Relaxed structures: F-43m ZnTe(110) on Fm-3m YN(100)

4 cells of ZnTe(110) on 9 of YN(100), with [1-12] along [01-3]; the film is strained by +4.3% and −1.7% in the plane and −0.6% along its normal. The learned potential PET-MAD placed the film on the substrate, for up to three pairs of terminations. DFT then relaxed up to 6 Å on each side of the interface, with the rest of the substrate held and the rest of the film rigid, and the same atoms of each slab alone.

The interface (90 N, 36 Te, 90 Y and 36 Zn atoms), relaxed in r2SCAN+rVV10:
252
Lattice="3.4554 6.9108 0 -13.8215 3.4554 0 0 0 56" pbc="T T F"
Y -5.183 1.726 7.001
Y -1.728 1.726 7.001
N -10.371 3.452 7.038
N -6.915 3.452 7.038
N -3.46 3.452 7.038
N -0.005 3.452 7.038
Y -12.094 5.181 7.001
Y -8.639 5.181 7.001
Y -5.183 5.181 7.001
Y -1.728 5.181 7.001
Y 1.728 5.181 7.001
N -10.371 6.907 7.038
N -6.915 6.907 7.038
N -3.46 6.907 7.038
N -0.005 6.907 7.038
N 3.451 6.907 7.038
Y -8.639 8.636 7.001
Y -5.183 8.636 7.001
N -5.188 1.727 9.365
N -1.733 1.727 9.365
Y -13.818 3.456 9.383
Y -10.363 3.456 9.383
Y -6.907 3.456 9.383
Y -3.452 3.456 9.383
Y 0.003 3.456 9.383
N -12.099 5.182 9.365
N -8.643 5.182 9.365
N -5.188 5.182 9.365
N -1.733 5.182 9.365
N 1.723 5.182 9.365
Y -10.363 6.911 9.383
Y -6.907 6.911 9.383
Y -3.452 6.911 9.383
Y 0.003 6.911 9.383
N -8.643 8.638 9.365
N -5.188 8.638 9.365
N 0 0 11.835
Y -5.183 1.728 11.835
Y -1.728 1.728 11.835
N -10.366 3.455 11.835
N -6.911 3.455 11.835
N -3.455 3.455 11.835
N 0 3.455 11.835
Y -12.094 5.183 11.835
Y -8.639 5.183 11.835
Y -5.183 5.183 11.835
Y -1.728 5.183 11.835
Y 1.728 5.183 11.835
N -10.366 6.911 11.835
N -6.911 6.911 11.835
N -3.455 6.911 11.835
N 0 6.911 11.835
Y -8.639 8.639 11.835
Y -5.183 8.639 11.835
Y 0 0 14.279
N -5.183 1.728 14.279
N -1.728 1.728 14.279
Y -10.366 3.455 14.279
Y -6.911 3.455 14.279
Y -3.455 3.455 14.279
Y 0 3.455 14.279
N -12.094 5.183 14.279
N -8.639 5.183 14.279
N -5.183 5.183 14.279
N -1.728 5.183 14.279
N 1.728 5.183 14.279
Y -10.366 6.911 14.279
Y -6.911 6.911 14.279
Y -3.455 6.911 14.279
Y 0 6.911 14.279
N -8.639 8.639 14.279
N -5.183 8.639 14.279
N 0 0 16.722
Y -5.183 1.728 16.722
Y -1.728 1.728 16.722
N -10.366 3.455 16.722
N -6.911 3.455 16.722
N -3.455 3.455 16.722
N 0 3.455 16.722
Y -12.094 5.183 16.722
Y -8.639 5.183 16.722
Y -5.183 5.183 16.722
Y -1.728 5.183 16.722
Y 1.728 5.183 16.722
N -10.366 6.911 16.722
N -6.911 6.911 16.722
N -3.455 6.911 16.722
N 0 6.911 16.722
Y -8.639 8.639 16.722
Y -5.183 8.639 16.722
Y 0 0 19.165
N -5.183 1.728 19.165
N -1.728 1.728 19.165
Y -10.366 3.455 19.165
Y -6.911 3.455 19.165
Y -3.455 3.455 19.165
Y 0 3.455 19.165
N -12.094 5.183 19.165
N -8.639 5.183 19.165
N -5.183 5.183 19.165
N -1.728 5.183 19.165
N 1.728 5.183 19.165
Y -10.366 6.911 19.165
Y -6.911 6.911 19.165
Y -3.455 6.911 19.165
Y 0 6.911 19.165
N -8.639 8.639 19.165
N -5.183 8.639 19.165
N 0 0 21.609
Y -5.183 1.728 21.609
Y -1.728 1.728 21.609
N -10.366 3.455 21.609
N -6.911 3.455 21.609
N -3.455 3.455 21.609
N 0 3.455 21.609
Y -12.094 5.183 21.609
Y -8.639 5.183 21.609
Y -5.183 5.183 21.609
Y -1.728 5.183 21.609
Y 1.728 5.183 21.609
N -10.366 6.911 21.609
N -6.911 6.911 21.609
N -3.455 6.911 21.609
N 0 6.911 21.609
Y -8.639 8.639 21.609
Y -5.183 8.639 21.609
Y 0 0 24.052
N -5.183 1.728 24.052
N -1.728 1.728 24.052
Y -10.366 3.455 24.052
Y -6.911 3.455 24.052
Y -3.455 3.455 24.052
Y 0 3.455 24.052
N -12.094 5.183 24.052
N -8.639 5.183 24.052
N -5.183 5.183 24.052
N -1.728 5.183 24.052
N 1.728 5.183 24.052
Y -10.366 6.911 24.052
Y -6.911 6.911 24.052
Y -3.455 6.911 24.052
Y 0 6.911 24.052
N -8.639 8.639 24.052
N -5.183 8.639 24.052
N -0.022 0.018 26.519
Y -5.182 1.729 26.506
Y -1.728 1.734 26.525
N -10.37 3.442 26.48
N -6.886 3.424 26.527
N -0.023 3.445 26.515
Y -12.096 5.169 26.477
Y -8.644 5.169 26.467
Y -5.199 5.17 26.51
Y -1.735 5.185 26.523
Y 1.742 5.19 26.479
N -10.364 6.919 26.461
N -6.907 6.906 26.492
N -3.433 6.933 26.528
Y -8.618 8.634 26.468
Y -5.183 8.647 26.505
N -3.456 3.416 26.607
N 0 6.96 26.553
N -12.06 5.239 28.739
N -8.688 5.177 28.732
N -5.231 5.162 28.781
N -1.694 5.178 28.799
N 1.769 5.179 28.771
Y -10.351 6.886 28.816
N -8.637 8.607 28.769
N -5.211 8.63 28.832
Y -10.384 3.463 28.925
Y 0.094 3.47 28.897
Y -6.952 6.916 28.875
Y -3.552 6.914 28.931
Y -10.293 10.278 28.91
Y -6.975 3.517 28.977
Y -3.445 3.585 29.038
Y 0.006 6.794 28.969
N -1.645 1.793 29.176
N -5.221 1.713 29.289
Zn -1.375 1.604 31.148
Zn -1.737 8.188 31.244
Te -12.379 4.094 31.772
Te -7.918 4.989 31.85
Te -3.569 5.924 31.885
Te 0.42 6.727 31.998
Zn -10.394 5.633 32.365
Zn -5.942 6.59 32.476
Te -1.151 3.131 33.659
Te -5.407 2.434 33.752
Te -10.696 7.649 33.936
Zn -8.809 9.568 33.929
Zn -7.747 3.511 34.037
Zn -3.476 4.289 33.97
Zn 0.597 5.074 34.015
Te -6.322 8.608 34.002
Zn -1.003 1.765 35.957
Zn -1.823 7.821 35.965
Te -12.397 4.169 36.078
Te -8.045 5.064 36.106
Te -3.707 5.88 36.052
Zn -10.492 6.059 36.061
Te 0.572 6.724 36.067
Zn -6.119 6.942 36.062
Te -5.467 2.417 38.181
Te -1.148 3.281 38.181
Zn -7.886 3.465 38.181
Zn -3.567 4.329 38.181
Zn 0.753 5.193 38.181
Te -10.65 7.601 38.181
Te -6.331 8.464 38.181
Zn -8.75 9.512 38.181
Zn -0.975 1.737 40.321
Te -12.378 4.145 40.321
Te -8.058 5.009 40.321
Te -3.739 5.873 40.321
Zn -10.478 6.056 40.321
Te 0.58 6.737 40.321
Zn -6.158 6.92 40.321
Zn -1.839 7.784 40.321
Te -5.467 2.417 42.46
Te -1.148 3.281 42.46
Zn -7.886 3.465 42.46
Zn -3.567 4.329 42.46
Zn 0.753 5.193 42.46
Te -10.65 7.601 42.46
Te -6.331 8.464 42.46
Zn -8.75 9.512 42.46
Zn -0.977 1.725 44.572
Te -12.375 4.132 44.609
Te -8.056 4.996 44.609
Te -3.737 5.86 44.609
Zn -10.479 6.044 44.572
Te 0.583 6.723 44.609
Zn -6.16 6.908 44.572
Zn -1.841 7.772 44.572
Te -5.472 2.42 46.71
Te -1.153 3.284 46.71
Te -10.655 7.603 46.71
Te -6.336 8.467 46.71
Zn -7.891 3.472 46.795
Zn -3.571 4.335 46.795
Zn 0.748 5.199 46.795
Zn -8.755 9.519 46.795
Zn -0.931 1.268 48.327
Zn -10.433 5.588 48.327
Zn -6.114 6.451 48.327
Zn -1.794 7.315 48.327
Te -12.363 3.988 49.033
Te -8.044 4.852 49.033
Te -3.724 5.715 49.033
Te 0.595 6.579 49.033

The strained slab of F-43m ZnTe(110) alone (36 Te and 36 Zn atoms), relaxed in r2SCAN+rVV10:
72
Lattice="3.4554 6.9108 0 -13.8215 3.4554 0 0 0 30.72" pbc="T T F"
Te -12.355 3.981 6.649
Te -3.718 5.708 6.647
Te 0.603 6.574 6.647
Te -8.036 4.846 6.651
Zn -0.923 1.262 7.355
Zn -10.425 5.579 7.352
Zn -6.106 6.444 7.354
Zn -1.787 7.305 7.355
Zn -7.883 3.464 8.887
Zn -3.565 4.33 8.887
Zn 0.755 5.192 8.886
Zn -8.747 9.511 8.887
Te -5.464 2.412 8.973
Te -1.147 3.276 8.973
Te -10.648 7.594 8.972
Te -6.329 8.46 8.973
Zn -0.97 1.717 11.111
Te -12.369 4.124 11.072
Te -8.05 4.988 11.072
Te -3.731 5.852 11.073
Zn -10.472 6.037 11.11
Te 0.588 6.716 11.072
Zn -6.153 6.901 11.11
Zn -1.834 7.764 11.11
Te -5.459 2.412 13.221
Te -1.14 3.276 13.221
Zn -7.878 3.459 13.221
Zn -3.559 4.323 13.221
Zn 0.76 5.187 13.221
Te -10.642 7.595 13.221
Te -6.323 8.459 13.221
Zn -8.742 9.506 13.221
Zn -0.967 1.732 15.361
Te -12.37 4.14 15.361
Te -8.05 5.003 15.361
Te -3.731 5.867 15.361
Zn -10.47 6.051 15.361
Te 0.588 6.731 15.361
Zn -6.15 6.915 15.361
Zn -1.831 7.779 15.361
Te -5.459 2.412 17.5
Te -1.14 3.276 17.5
Zn -7.878 3.459 17.5
Zn -3.559 4.323 17.5
Zn 0.76 5.187 17.5
Te -10.642 7.595 17.5
Te -6.323 8.459 17.5
Zn -8.742 9.506 17.5
Zn -0.969 1.72 19.612
Te -12.367 4.127 19.649
Te -8.048 4.99 19.649
Te -3.729 5.854 19.649
Zn -10.471 6.039 19.612
Te 0.591 6.718 19.649
Zn -6.152 6.903 19.612
Zn -1.833 7.767 19.612
Te -5.464 2.414 21.75
Te -1.145 3.278 21.75
Zn -7.883 3.466 21.835
Zn -3.563 4.33 21.835
Zn 0.756 5.194 21.835
Te -10.647 7.597 21.75
Te -6.328 8.461 21.75
Zn -8.746 9.513 21.835
Zn -0.923 1.263 23.367
Zn -10.425 5.582 23.367
Zn -6.106 6.446 23.367
Zn -1.786 7.31 23.367
Te -12.355 3.982 24.073
Te -8.036 4.846 24.073
Te -3.716 5.71 24.073
Te 0.603 6.574 24.073
